Relaxed point defects in AgCuZnSnTe4 (I-4)

Each is one defect in a periodic cell, named by the atoms that it adds and removes. Nearby atoms may have rearranged, and its site needn't be the most stable one. Unless it was free, the lattice is the bulk crystal's, which may come from another functional.

One Zn vacancy (Ag6Cu6Sn6Te24Zn5, charge -2), loosely relaxed in r2SCAN+rVV10:
47
Lattice="3.1028 -9.3084 -6.1922 3.1028 9.3084 -6.1922 9.3084 -3.1028 6.1922" pbc="T T T"
Cu 6.105 -3.01 -9.21
Cu 6.29 3.023 -9.205
Te 10.988 -1.578 -7.765
Te 7.603 -4.534 -7.712
Te 4.794 4.581 -7.722
Te 4.884 -1.398 -7.619
Te 7.495 1.4 -7.618
Ag 3.208 -3.086 -6.287
Ag 9.205 3.033 -6.275
Ag 3.127 -9.297 -6.177
Zn 6.213 -6.159 -6.175
Zn 12.405 -0.019 -6.181
Ag 9.271 -2.988 -6.093
Ag 3.114 3.041 -6.095
Te 4.775 1.33 -4.776
Te 7.837 -7.614 -4.676
Te 10.793 -4.787 -4.671
Te 7.606 -1.32 -4.746
Te 10.785 1.405 -4.651
Te 4.593 -4.81 -4.596
Te 14.005 -1.412 -4.61
Te 7.789 4.766 -4.634
Te 4.625 7.616 -4.611
Cu 9.244 -0.113 -3.192
Cu 3.179 0.095 -3.191
Sn 6.165 -9.213 -3.065
Cu 9.315 -6.201 -3.103
Sn 12.434 -3.172 -3.052
Sn 6.292 -3.098 -3.135
Sn 6.077 3.094 -3.133
Cu 9.29 6.198 -3.106
Te 4.519 -1.532 -1.591
Te 10.708 -1.496 -1.574
Te 1.742 1.51 -1.566
Te 7.893 1.527 -1.627
Te 10.735 -7.717 -1.54
Te 7.902 -4.742 -1.515
Te 10.725 4.704 -1.545
Ag 6.23 -0.013 -0.058
Zn 3.112 -3.098 0.004
Zn 9.348 -3.122 -0.008
Zn 9.277 3.089 -0.023
Te 10.965 -4.53 1.54
Te 7.72 -1.711 1.538
Te 10.91 1.728 1.563
Sn 9.326 -6.219 3.084
Sn 9.322 -0.004 3.091

One Sn vacancy (Ag6Cu6Sn5Te24Zn6, charge -2), relaxed in r2SCAN+rVV10:
47
Lattice="3.1028 -9.3084 -6.1922 3.1028 9.3084 -6.1922 9.3084 -3.1028 6.1922" pbc="T T T"
Cu 6.279 -3.124 -9.289
Cu 6.199 3.096 -9.224
Te 7.726 -4.69 -7.897
Te 4.832 -1.644 -7.771
Te 10.978 -1.612 -7.737
Te 4.79 4.626 -7.694
Te 7.604 1.603 -7.647
Zn 6.286 -6.054 -6.293
Ag 3.101 -3.088 -6.17
Ag 9.192 -3.15 -6.225
Zn 6.004 0.067 -6.118
Ag 3.202 2.976 -6.098
Ag 9.217 3.274 -6.074
Te 7.804 -7.63 -4.698
Te 10.832 -4.814 -4.707
Te 7.77 -1.389 -4.664
Te 10.777 1.41 -4.663
Te 4.658 7.597 -4.67
Te 4.592 -4.829 -4.627
Te 14.006 -1.409 -4.62
Te 4.785 1.536 -4.421
Te 7.587 4.63 -4.371
Cu 9.305 -6.201 -3.155
Sn 6.183 -9.265 -3.087
Sn 6.181 -3.084 -3.101
Sn 12.388 -3.139 -3.086
Cu 9.257 0.02 -3.081
Cu 3.171 0.078 -3.148
Cu 9.219 6.124 -3.145
Te 7.779 1.592 -1.731
Te 10.727 -7.704 -1.576
Te 7.885 -4.722 -1.569
Te 4.5 -1.483 -1.536
Te 10.707 -1.458 -1.545
Te 1.701 1.529 -1.546
Te 10.711 4.686 -1.545
Ag 6.339 0.032 -0.06
Zn 9.259 2.928 -0.136
Zn 9.295 -9.307 -0.028
Zn 9.281 -3.087 -0.027
Ag 0.012 -0.007 0.001
Zn 3.32 -3.208 0.078
Te 10.971 1.705 1.51
Te 10.93 -4.449 1.553
Te 7.658 -1.742 1.577
Sn 9.337 -0.003 3.032
Sn 9.322 -6.202 3.07

One Sn vacancy (Ag6Cu6Sn5Te24Zn6, charge -1, atomic moments summing to 0.7 μB), relaxed in r2SCAN+rVV10:
47
Lattice="3.1028 -9.3084 -6.1922 3.1028 9.3084 -6.1922 9.3084 -3.1028 6.1922" pbc="T T T"
Cu 6.248 -3.124 -9.285
Cu 6.21 3.093 -9.231
Te 7.731 -4.673 -7.931
Te 10.986 -1.609 -7.757
Te 4.829 -1.636 -7.749
Te 4.798 4.602 -7.685
Te 7.603 1.604 -7.648
Zn 6.3 -6.058 -6.31
Ag 3.105 -3.094 -6.162
Ag 9.205 -3.149 -6.248
Zn 6.051 0.048 -6.101
Ag 3.195 2.993 -6.063
Ag 9.235 3.223 -6.062
Zn 6.354 6.112 -6.089
Te 7.806 -7.612 -4.699
Te 10.817 -4.808 -4.703
Te 7.793 -1.411 -4.651
Te 4.624 7.613 -4.663
Te 4.603 -4.837 -4.639
Te 14.01 -1.403 -4.624
Te 10.782 1.39 -4.641
Te 4.795 1.526 -4.411
Te 7.619 4.643 -4.389
Cu 3.182 0.07 -3.15
Cu 9.238 6.145 -3.181
Sn 6.184 -9.263 -3.095
Cu 9.303 -6.196 -3.144
Sn 6.189 -3.106 -3.096
Sn 12.396 -3.135 -3.095
Cu 9.262 0.006 -3.054
Te 7.759 1.592 -1.752
Te 10.722 -7.694 -1.566
Te 1.708 1.533 -1.564
Te 10.712 4.709 -1.56
Te 7.88 -4.737 -1.539
Te 4.498 -1.508 -1.526
Te 10.725 -1.467 -1.516
Zn 9.232 2.972 -0.17
Ag 6.301 0.048 -0.077
Zn 9.298 -9.313 -0.033
Zn 9.293 -3.102 -0.018
Ag 0.014 0.013 -0.012
Te 7.659 -1.711 1.539
Te 10.931 1.719 1.495
Te 10.931 -4.475 1.575
Sn 9.325 0.01 3.04
Sn 9.319 -6.218 3.093

One interstitial Sn atom (Ag6Cu6Sn7Te24Zn6, charge +2), relaxed in r2SCAN+rVV10:
49
Lattice="3.1028 -9.3084 -6.1922 3.1028 9.3084 -6.1922 9.3084 -3.1028 6.1922" pbc="T T T"
Ag 6.198 -0.004 -12.309
Cu 6.19 -3.074 -9.298
Sn 9.261 -0.071 -9.214
Te 7.599 -4.59 -7.771
Te 4.816 -1.595 -7.731
Te 11.048 -1.597 -7.737
Te 7.601 1.608 -7.737
Te 4.8 4.606 -7.749
Zn 6.117 -6.093 -6.268
Ag 9.225 -3.011 -6.294
Zn 6.201 0.021 -6.192
Ag 3.113 3.119 -6.214
Ag 9.279 3.105 -6.203
Zn 6.189 6.168 -6.176
Zn 12.367 0.003 -6.131
Te 4.558 -4.783 -4.657
Te 10.823 -4.603 -4.69
Te 7.799 -1.385 -4.654
Te 4.574 1.401 -4.676
Te 7.624 -7.557 -4.618
Te 14.027 -1.372 -4.64
Te 10.791 1.442 -4.646
Te 7.808 4.798 -4.649
Te 4.611 7.589 -4.644
Sn 6.215 -3.117 -3.152
Cu 3.109 -0.026 -3.153
Cu 9.364 -0.047 -3.154
Sn 6.148 3.126 -3.166
Cu 3.104 -6.194 -3.087
Cu 9.276 -6.103 -3.083
Sn 12.478 -3.034 -3.029
Te 7.939 1.531 -1.679
Te 4.445 -1.596 -1.623
Te 10.785 4.771 -1.595
Te 10.731 -7.73 -1.491
Te 7.864 -4.681 -1.532
Te 10.715 -1.483 -1.535
Te 1.792 1.38 -1.469
Ag 6.036 -0.043 -0.146
Zn 9.407 3.212 -0.092
Ag 12.406 -6.155 -0.003
Zn 9.303 -3.093 -0.038
Te 10.884 -4.487 1.514
Te 7.7 -1.707 1.541
Sn 7.55 1.614 1.486
Te 10.951 1.684 1.565
Sn 9.336 -6.207 3.072
Cu 6.186 -3.101 3.069
Sn 9.438 -0.126 3.208

Te in place of one Zn atom (Ag6Cu6Sn6Te25Zn5, charge +1, atomic moments summing to 0.7 μB), relaxed in r2SCAN+rVV10:
48
Lattice="3.1028 -9.3084 -6.1922 3.1028 9.3084 -6.1922 9.3084 -3.1028 6.1922" pbc="T T T"
Cu 6.16 -3.071 -9.293
Te 7.807 1.826 -8.157
Te 11.015 -1.596 -7.811
Te 4.884 -1.475 -7.767
Te 4.766 4.557 -7.783
Te 7.55 -4.539 -7.689
Ag 9.394 -3.143 -6.273
Ag 3.162 -2.978 -6.301
Zn 6.207 -6.207 -6.18
Ag 3.084 3.156 -6.155
Zn 6.184 6.115 -6.222
Te 6.68 0.524 -5.75
Te 7.869 -7.616 -4.724
Te 4.569 -4.745 -4.736
Te 13.953 -1.463 -4.725
Te 10.792 1.326 -4.653
Te 7.782 4.715 -4.68
Te 4.588 7.535 -4.705
Te 10.785 -4.835 -4.649
Te 8.032 -1.674 -4.391
Te 4.323 1.506 -4.359
Sn 6.268 -9.379 -3.278
Cu 2.966 -6.12 -3.3
Cu 9.268 6.148 -3.154
Cu 9.303 -6.237 -3.106
Sn 12.393 -3.132 -3.113
Sn 12.356 3.054 -3.115
Sn 6.127 -3.206 -3.017
Cu 2.92 -0.114 -2.957
Cu 9.4 -0.043 -2.993
Sn 6.16 3.166 -2.994
Te 7.907 1.497 -1.583
Te 10.678 4.673 -1.581
Te 10.728 -7.678 -1.536
Te 7.941 -4.723 -1.529
Te 4.483 -1.538 -1.506
Te 10.776 -1.546 -1.457
Te 1.619 1.527 -1.492
Ag 6.247 -0.027 -0.054
Zn 9.299 -9.307 -0.049
Ag 6.253 -6.258 -0.012
Zn 9.298 -3.111 0.042
Zn 9.283 3.094 -0.014
Ag 12.375 6.128 -0.014
Te 7.677 -1.715 1.546
Te 10.876 -4.571 1.552
Te 10.871 1.718 1.571
Sn 9.262 -0.004 3.09

Ag in place of one Zn atom (Ag7Cu6Sn6Te24Zn5, charge -1), relaxed in r2SCAN+rVV10:
48
Lattice="3.1028 -9.3084 -6.1922 3.1028 9.3084 -6.1922 9.3084 -3.1028 6.1922" pbc="T T T"
Cu 6.18 -3.128 -9.336
Te 4.755 -1.646 -7.821
Te 10.98 -1.591 -7.763
Te 7.651 1.654 -7.806
Te 7.585 -4.564 -7.724
Te 4.818 4.61 -7.747
Zn 6.207 -6.185 -6.184
Ag 9.307 -3.093 -6.181
Ag 15.496 -3.114 -6.165
Ag 6.203 -0.007 -6.193
Zn 12.396 -0.03 -6.193
Ag 3.145 3.112 -6.177
Ag 9.317 3.088 -6.188
Te 7.836 -7.617 -4.692
Te 4.622 -4.75 -4.66
Te 10.793 -4.817 -4.669
Te 7.867 -1.438 -4.566
Te 13.998 -1.405 -4.628
Te 4.552 1.432 -4.567
Te 10.808 1.384 -4.633
Te 7.796 4.766 -4.632
Te 4.62 7.605 -4.645
Sn 6.201 -9.261 -3.12
Cu 3.126 -6.171 -3.136
Cu 9.295 -6.212 -3.11
Sn 6.255 -3.099 -3.084
Sn 12.397 -3.141 -3.108
Cu 3.06 0.014 -3.059
Cu 9.36 -0.034 -3.055
Sn 6.148 3.105 -3.077
Sn 12.409 3.094 -3.096
Cu 9.288 6.199 -3.103
Te 10.685 -7.728 -1.552
Te 4.515 -1.516 -1.552
Te 7.911 1.517 -1.579
Te 7.928 -4.72 -1.521
Te 10.764 -1.521 -1.51
Te 1.663 1.521 -1.514
Te 10.712 4.703 -1.547
Ag 12.39 -6.204 -0.037
Zn 3.125 -3.107 0.009
Zn 9.333 -3.112 0.007
Ag 6.239 -0.016 -0.039
Zn 9.29 3.1 -0.014
Te 7.706 -1.717 1.545
Te 10.886 1.676 1.515
Te 10.924 -4.518 1.565
Sn 9.294 -0.002 3.091

Cu in place of one Sn atom (Ag6Cu7Sn5Te24Zn6, charge -1), relaxed in r2SCAN+rVV10:
48
Lattice="3.1028 -9.3084 -6.1922 3.1028 9.3084 -6.1922 9.3084 -3.1028 6.1922" pbc="T T T"
Cu 6.283 -3.155 -9.262
Cu 6.21 3.099 -9.262
Te 7.76 -4.725 -7.848
Te 4.836 -1.627 -7.754
Te 10.981 -1.625 -7.733
Te 7.616 1.605 -7.691
Te 4.791 4.613 -7.726
Zn 6.282 -6.115 -6.27
Ag 3.11 -3.09 -6.181
Ag 9.222 -3.137 -6.199
Zn 12.394 -0.007 -6.215
Zn 6.093 0.062 -6.152
Ag 3.16 3.045 -6.126
Ag 9.273 3.19 -6.13
Te 7.811 -7.641 -4.678
Te 4.606 -4.827 -4.652
Te 10.818 -4.816 -4.681
Te 7.783 -1.383 -4.65
Te 4.641 7.567 -4.657
Te 14.014 -1.414 -4.635
Te 10.779 1.398 -4.64
Te 4.723 1.507 -4.506
Te 7.677 4.679 -4.492
Sn 6.192 -9.296 -3.097
Cu 9.307 -6.213 -3.136
Sn 6.186 -3.094 -3.11
Sn 12.399 -3.13 -3.095
Cu 9.242 0.036 -3.061
Cu 3.152 0.058 -3.134
Cu 6.194 3.099 -3.124
Cu 9.244 6.137 -3.113
Te 7.745 1.609 -1.672
Te 10.719 -7.708 -1.556
Te 7.892 -4.717 -1.573
Te 4.508 -1.489 -1.546
Te 10.712 -1.466 -1.542
Te 1.701 1.516 -1.549
Te 10.715 4.684 -1.535
Zn 9.251 2.982 -0.101
Zn 3.237 -3.184 0.021
Zn 9.291 -3.095 -0.032
Ag 0.025 -0.018 0.007
Ag 6.301 0.009 -0.033
Te 10.928 -4.468 1.544
Te 10.937 1.707 1.539
Te 7.67 -1.747 1.568
Sn 9.316 -6.197 3.07
Sn 9.313 -0.012 3.054

Sn in place of one Te atom (Ag6Cu6Sn7Te23Zn6, charge -1, atomic moments summing to 0.6 μB), relaxed in r2SCAN+rVV10:
48
Lattice="3.1028 -9.3084 -6.1922 3.1028 9.3084 -6.1922 9.3084 -3.1028 6.1922" pbc="T T T"
Ag 6.23 -0.056 -12.325
Cu 6.197 -3.104 -9.296
Sn 9.165 0.13 -9.146
Te 10.985 -1.605 -7.811
Te 7.611 -4.611 -7.741
Te 4.75 -1.644 -7.735
Te 4.805 4.626 -7.696
Sn 7.515 1.829 -7.599
Zn 6.132 0.091 -6.304
Zn 6.296 -6.275 -6.185
Ag 9.31 -3.072 -6.2
Zn 12.386 -0.083 -6.223
Ag 3.116 3.086 -6.163
Zn 6.242 6.197 -6.137
Te 10.752 1.402 -4.766
Te 4.676 -4.837 -4.651
Te 10.792 -4.8 -4.662
Te 7.734 -1.361 -4.734
Te 7.839 -7.713 -4.65
Te 14.052 -1.41 -4.606
Te 4.536 1.35 -4.587
Te 7.844 4.775 -4.61
Te 4.664 7.588 -4.604
Cu 9.295 -0.014 -3.195
Cu 9.328 -6.262 -3.137
Cu 3.039 -6.049 -3.141
Sn 6.254 -3.091 -3.115
Sn 12.408 -3.119 -3.104
Sn 6.18 3.083 -3.118
Sn 12.357 3.055 -3.102
Cu 3.052 -0.053 -3.041
Te 8.009 -4.679 -1.594
Te 10.724 -1.456 -1.599
Te 7.919 1.495 -1.598
Te 10.703 -7.76 -1.548
Te 4.529 -1.54 -1.536
Te 1.681 1.489 -1.511
Te 10.717 4.715 -1.526
Ag 6.268 -6.108 -0.077
Ag 12.39 -6.279 0.025
Zn 9.386 -3.088 -0.014
Ag 6.269 -0.042 -0.031
Zn 9.29 3.109 -0.026
Te 7.75 -1.733 1.538
Te 10.893 1.698 1.543
Te 10.919 -4.551 1.564
Cu 6.242 -3.099 3.091
Sn 9.323 -0.02 3.097

Sn in place of one Ag atom (Ag5Cu6Sn7Te24Zn6, charge +1), relaxed in r2SCAN+rVV10:
48
Lattice="3.1028 -9.3084 -6.1922 3.1028 9.3084 -6.1922 9.3084 -3.1028 6.1922" pbc="T T T"
Cu 6.16 -3.157 -9.257
Te 7.642 -4.589 -7.717
Te 4.809 -1.603 -7.736
Te 11.055 -1.612 -7.726
Te 7.631 1.589 -7.711
Te 4.786 4.615 -7.707
Ag 3.119 -3.101 -6.182
Ag 9.342 -3.085 -6.194
Zn 6.229 -0.022 -6.187
Zn 6.263 -6.14 -6.114
Te 10.794 -4.817 -4.657
Te 4.621 1.392 -4.686
Te 10.769 1.388 -4.666
Te 7.793 4.775 -4.674
Te 7.833 -7.62 -4.63
Te 4.6 -4.789 -4.623
Te 7.81 -1.434 -4.649
Te 13.871 -1.253 -4.471
Te 4.738 7.492 -4.493
Cu 3.135 -0.036 -3.158
Cu 9.3 -6.191 -3.09
Sn 12.36 -3.151 -3.054
Sn 6.205 -3.095 -3.086
Cu 9.289 -0.017 -3.111
Sn 6.186 3.096 -3.111
Sn 6.265 -9.28 -3.034
Cu 3.162 -6.172 -3.026
Te 1.862 1.678 -1.698
Te 10.546 4.523 -1.726
Te 7.898 -4.694 -1.552
Te 4.495 -1.498 -1.554
Te 7.848 1.453 -1.576
Te 10.719 -7.676 -1.538
Te 10.686 -1.509 -1.549
Zn 9.279 -9.263 -0.035
Ag 6.221 -6.19 -0.005
Zn 3.132 -3.119 -0.033
Zn 9.3 -3.106 -0.008
Ag 6.182 -0.029 0.006
Ag 12.398 -0.033 -0.014
Zn 9.23 3.022 0.008
Te 10.904 -4.511 1.532
Te 7.71 -1.701 1.537
Te 10.914 1.7 1.506
Sn 9.332 -6.268 3.027
Cu 6.157 -3.074 3.021
Sn 9.271 0.055 3.049
Sn 9.29 -3.092 6.17

Sn in place of one Cu atom (Ag6Cu5Sn7Te24Zn6, charge +1), relaxed in r2SCAN+rVV10:
48
Lattice="3.1028 -9.3084 -6.1922 3.1028 9.3084 -6.1922 9.3084 -3.1028 6.1922" pbc="T T T"
Cu 6.208 -3.14 -9.301
Te 7.667 -4.642 -7.808
Te 4.767 -1.655 -7.774
Te 11.046 -1.656 -7.741
Te 7.807 1.283 -7.537
Te 4.307 4.907 -7.389
Zn 6.344 -6.321 -6.318
Ag 9.319 -3.149 -6.222
Zn 12.339 0.03 -6.202
Zn 6.136 -0.197 -6.106
Te 4.886 -4.575 -4.986
Te 7.857 -7.639 -4.656
Te 10.83 -4.821 -4.671
Te 13.966 -1.408 -4.653
Te 7.807 4.826 -4.727
Te 7.893 -1.43 -4.636
Te 4.659 1.355 -4.631
Te 10.796 1.444 -4.628
Te 4.583 7.661 -4.594
Sn 6.279 3.105 -3.151
Sn 6.31 -9.384 -3.127
Cu 9.343 -6.216 -3.133
Sn 6.302 -3.078 -3.088
Sn 12.387 -3.135 -3.084
Cu 3.106 0.006 -3.093
Cu 9.306 0.045 -3.108
Sn 3.236 -5.92 -2.85
Te 10.666 -7.739 -1.553
Te 7.936 -4.746 -1.574
Te 4.499 -1.541 -1.584
Te 10.657 -1.539 -1.599
Te 1.682 1.482 -1.567
Te 7.918 1.508 -1.547
Te 10.623 4.794 -1.54
Ag 12.26 -6.153 -0.052
Ag 6.206 -0.034 -0.056
Ag 12.406 -12.408 -0.002
Ag 6.231 -6.167 -0.021
Zn 9.284 -3.12 -0.008
Zn 3.074 -3.006 0.046
Zn 9.342 3.089 -0.003
Ag 12.262 -0.241 0.123
Te 7.711 -1.689 1.52
Te 10.901 -4.474 1.56
Te 10.898 1.658 1.566
Cu 6.189 -3.084 3.022
Sn 9.177 -6.064 3.065
Sn 9.285 -0.001 3.1

Sn in place of one Zn atom (Ag16Cu16Sn17Te64Zn15, charge +2), relaxed in r2SCAN+rVV10:
128
Lattice="0 -12.4111 -12.3845 -12.4111 0 -12.3845 12.4111 0 -12.3845" pbc="T T T"
Te 1.472 -10.705 -32.637
Sn 0 -12.406 -30.95
Te 4.639 -10.995 -29.416
Te 1.598 -7.596 -29.428
Te -1.697 -10.915 -29.279
Cu 3.152 -12.353 -27.825
Sn 0.065 -9.219 -27.76
Te -4.504 -10.902 -26.312
Te 1.71 -10.915 -26.277
Te 7.902 -10.914 -26.326
Te -1.729 -7.673 -26.288
Te 4.494 -7.689 -26.319
Te 1.701 -4.716 -26.326
Ag 6.205 -12.407 -24.77
Ag -6.207 -6.205 -24.764
Ag 0.009 -6.196 -24.753
Ag 6.204 -6.206 -24.766
Ag 0.002 -12.408 -24.726
Zn -3.101 -9.313 -24.743
Zn 3.131 -9.287 -24.742
Te 10.896 -10.711 -23.264
Te 1.517 -1.701 -23.263
Te -7.696 -10.694 -23.242
Te -1.506 -10.711 -23.206
Te 4.705 -10.727 -23.214
Te -4.698 -7.891 -23.222
Te 1.512 -7.893 -23.213
Te 7.7 -7.908 -23.222
Te -1.521 -4.508 -23.221
Te 4.713 -4.503 -23.222
Sn 3.098 -12.404 -21.652
Sn 9.226 -12.344 -21.742
Cu -6.198 -9.302 -21.679
Cu 0.011 -9.308 -21.669
Cu 6.192 -9.305 -21.67
Sn 3.124 -6.206 -21.675
Sn 9.287 -6.205 -21.674
Cu 0.065 -3.151 -21.722
Sn -9.311 -6.196 -21.649
Sn -3.101 -6.213 -21.649
Te -1.469 -1.701 -20.252
Te -4.799 -10.793 -20.132
Te 1.397 -10.802 -20.117
Te 7.582 -10.798 -20.106
Te -7.601 -7.814 -20.131
Te -1.396 -7.823 -20.122
Te 4.8 -7.813 -20.119
Te 11.003 -7.79 -20.117
Te -4.809 -4.596 -20.128
Te 1.411 -4.62 -20.117
Te 7.611 -4.598 -20.118
Te 4.835 -1.611 -20.113
Zn -6.17 -12.398 -18.579
Ag -3.103 -9.309 -18.569
Ag 3.098 -9.309 -18.57
Ag 9.287 -9.277 -18.594
Zn -6.206 -6.205 -18.574
Zn 0.009 -6.232 -18.576
Zn 6.205 -6.205 -18.588
Ag -9.308 -3.101 -18.569
Ag 3.137 -3.134 -18.603
Ag -9.278 -9.29 -18.536
Ag -3.127 -3.12 -18.535
Te -1.597 -11.002 -17.036
Te 4.599 -11.007 -17.033
Te -4.609 -7.614 -17.037
Te 1.598 -7.621 -17.024
Te 7.792 -7.606 -17.02
Te -7.801 -4.795 -17.035
Te -1.597 -4.815 -17.042
Te 4.62 -4.806 -17.018
Te 10.815 -4.789 -17.022
Te -4.635 -1.417 -17.03
Te 7.816 -1.403 -17.032
Te 1.7 -1.498 -16.907
Cu -3.1 -12.399 -15.486
Sn -6.201 -9.284 -15.46
Sn -0.009 -9.312 -15.476
Sn 6.192 -9.312 -15.479
Cu -9.304 -6.196 -15.49
Cu -3.108 -6.216 -15.49
Cu 3.104 -6.213 -15.485
Cu 9.306 -6.198 -15.485
Sn -12.402 -3.096 -15.475
Sn -6.211 -3.124 -15.459
Sn 6.219 -3.095 -15.478
Sn -0.062 -3.186 -15.38
Cu -3.156 -0.064 -15.432
Te 1.706 -10.918 -13.948
Te -1.698 -7.692 -13.94
Te 4.508 -7.697 -13.933
Te -4.496 -4.724 -13.936
Te 1.731 -4.734 -13.908
Te 7.903 -4.712 -13.934
Te -7.902 -1.494 -13.941
Te -1.705 -1.496 -13.888
Te 4.503 -1.506 -13.926
Te 10.708 -1.491 -13.944
Ag 0.005 -12.409 -12.405
Zn -3.126 -9.281 -12.416
Zn 3.096 -9.31 -12.414
Ag -0.002 -6.211 -12.372
Zn -9.281 -3.127 -12.414
Zn -3.124 -3.13 -12.361
Zn 3.102 -3.097 -12.358
Zn 9.316 -3.101 -12.413
Ag -6.203 -0.004 -12.385
Te 7.697 -1.718 -10.857
Te 1.523 -7.903 -10.839
Te -1.508 -4.522 -10.829
Te 4.7 -4.52 -10.837
Te -4.698 -1.687 -10.834
Te 1.507 -1.698 -10.821
Sn -9.227 -0.064 -9.357
Cu -0.068 -9.258 -9.339
Cu -6.189 -3.107 -9.289
Cu -0.014 -3.101 -9.287
Cu 6.197 -3.109 -9.293
Sn -3.099 -0.005 -9.269
Te 1.397 -4.583 -7.74
Te -1.399 -1.609 -7.734
Te 4.8 -1.615 -7.748
Zn -0.007 -6.172 -6.194
Ag -3.098 -3.101 -6.186
Zn -0.001 0 -6.192
Zn 6.175 -0.013 -6.194
Te 1.598 -1.408 -4.654
Cu 3.1 -0.011 -3.105

One Cu vacancy (Ag16Cu15Sn16Te64Zn16, charge -1), relaxed in r2SCAN+rVV10:
127
Lattice="0 -12.4111 -12.3845 -12.4111 0 -12.3845 12.4111 0 -12.3845" pbc="T T T"
Sn 3.078 -12.38 -34.002
Te 1.313 -10.763 -32.612
Zn 0.054 -12.385 -31.007
Ag 3.038 -9.359 -31.017
Te -1.587 -11.005 -29.445
Te 4.594 -10.989 -29.434
Te 1.583 -7.611 -29.448
Cu -3.095 -12.401 -27.884
Sn -0.003 -9.307 -27.884
Sn 6.198 -9.317 -27.856
Te -4.499 -10.916 -26.323
Te 1.698 -10.915 -26.33
Te 7.907 -10.908 -26.312
Te -1.702 -7.709 -26.321
Te 4.496 -7.695 -26.328
Te 1.703 -4.707 -26.324
Zn -3.107 -9.309 -24.763
Zn 3.104 -9.31 -24.785
Ag -0.001 -6.205 -24.768
Ag 6.203 -6.205 -24.764
Zn 3.086 -3.094 -24.757
Ag 12.359 -12.335 -24.687
Zn 9.328 -9.346 -24.723
Te -7.72 -10.733 -23.221
Te -1.51 -10.72 -23.217
Te 4.701 -10.712 -23.222
Te -4.705 -7.903 -23.214
Te 1.515 -7.898 -23.225
Te 7.717 -7.882 -23.217
Te -1.509 -4.509 -23.226
Te 4.691 -4.511 -23.225
Te 1.511 -1.668 -23.216
Te 10.903 -10.649 -23.11
Sn 9.316 -12.408 -21.698
Cu -6.232 -9.308 -21.672
Cu 0.006 -9.308 -21.677
Cu 6.222 -9.313 -21.673
Sn -3.105 -6.203 -21.666
Sn 3.104 -6.205 -21.654
Cu -6.198 -3.101 -21.666
Cu -0.005 -3.087 -21.683
Sn 9.331 -6.233 -21.618
Te 11.099 -7.849 -20.232
Te -4.815 -10.8 -20.126
Te 1.403 -10.805 -20.123
Te 7.628 -10.807 -20.121
Te -7.629 -7.804 -20.123
Te -1.399 -7.812 -20.128
Te 4.811 -7.818 -20.127
Te -4.803 -4.6 -20.117
Te 1.393 -4.593 -20.131
Te 7.6 -4.597 -20.132
Te -1.411 -1.604 -20.124
Te 4.81 -1.609 -20.136
Zn 6.213 -12.399 -18.585
Ag -3.104 -9.31 -18.573
Ag 3.105 -9.306 -18.565
Ag 9.377 -9.253 -18.633
Zn -6.211 -6.213 -18.582
Zn 0.001 -6.204 -18.575
Zn 6.208 -6.205 -18.577
Zn 12.359 -6.223 -18.628
Ag -3.098 -3.104 -18.563
Ag 3.105 -3.101 -18.576
Ag 9.303 -3.103 -18.571
Zn 6.198 -0.002 -18.576
Te 7.815 -7.63 -17.053
Te -1.589 -10.995 -17.022
Te 4.613 -11.005 -17.02
Te -4.615 -7.618 -17.028
Te 1.591 -7.617 -17.02
Te -7.799 -4.796 -17.031
Te -1.594 -4.804 -17.017
Te 4.612 -4.798 -17.024
Te 10.819 -4.797 -17.032
Te -4.614 -1.408 -17.031
Te 1.593 -1.411 -17.035
Te 7.801 -1.402 -17.021
Cu -3.099 -12.403 -15.474
Cu 3.09 -12.397 -15.464
Sn 6.21 -9.299 -15.473
Cu -9.326 -6.212 -15.505
Cu -3.098 -6.226 -15.472
Cu 3.096 -6.199 -15.475
Cu 9.308 -6.218 -15.493
Sn -6.208 -3.1 -15.467
Sn 0.009 -3.107 -15.463
Sn 6.205 -3.1 -15.467
Sn 12.399 -3.096 -15.464
Cu 3.104 0 -15.493
Sn 0 -9.306 -15.441
Te 1.703 -10.905 -13.899
Te -1.702 -7.705 -13.901
Te 4.505 -7.698 -13.933
Te -4.502 -4.714 -13.937
Te 1.69 -4.727 -13.906
Te 7.915 -4.714 -13.944
Te -7.916 -1.497 -13.929
Te -1.706 -1.495 -13.94
Te 4.495 -1.496 -13.934
Te 10.724 -1.469 -13.91
Ag 6.205 -6.201 -12.378
Zn -3.09 -3.116 -12.388
Zn 3.103 -3.108 -12.377
Zn 9.309 -3.096 -12.398
Ag -6.206 0 -12.381
Ag -0.001 -0.001 -12.381
Ag 6.206 -0.002 -12.381
Zn 3.089 -9.254 -12.344
Ag 0.055 -6.273 -12.306
Te -1.516 -4.537 -10.837
Te 4.711 -4.498 -10.833
Te -4.691 -1.698 -10.846
Te 1.504 -1.696 -10.834
Te 7.707 -1.708 -10.841
Te 1.508 -7.964 -10.727
Sn 3.091 -6.206 -9.312
Cu -6.204 -3.103 -9.303
Cu -0.011 -3.117 -9.296
Sn -3.11 -0.002 -9.271
Sn 3.106 0.001 -9.282
Te 1.409 -4.594 -7.74
Te -1.399 -1.612 -7.743
Te 4.81 -1.603 -7.739
Ag 3.102 -3.096 -6.183
Zn -0.002 0 -6.191
Te 1.593 -1.403 -4.635
